Relaxed crystal structures

Cs2LiGaF6 (P-3m1), relaxed in r2SCAN:
{"group": "P-3m1", "cell": {"a": 6.231, "c": 5.047}, "sites": [["Cs", "2d", "1/3", "2/3", 0.2276], ["Li", "1a", 0, 0, 0], ["Ga", "1b", 0, 0, 0.5], ["F", "6i", 0.1388, 0.8612, 0.731]]}

Sr2CuGaO3S (P4/nmm), relaxed in r2SCAN:
{"group": "P4/nmm", "origin": 2, "cell": {"a": 3.858, "c": 15.749}, "sites": [["Sr", "2c", 0.25, 0.25, 0.1843], ["Sr", "2c", 0.25, 0.25, 0.4133], ["Cu", "2a", 0.75, 0.25, 0], ["Ga", "2c", 0.25, 0.25, 0.6884], ["O", "2c", 0.25, 0.25, 0.5693], ["O", "4f", 0.75, 0.25, 0.2884], ["S", "2c", 0.25, 0.25, 0.9099]]}

GeO2 (P41212), relaxed in r2SCAN:
{"group": "P4_12_12", "cell": {"a": 4.983, "c": 7.112}, "sites": [["Ge", "4a", 0.3255, 0.3255, 0], ["O", "8b", 0.2259, 0.1667, 0.2071]]}
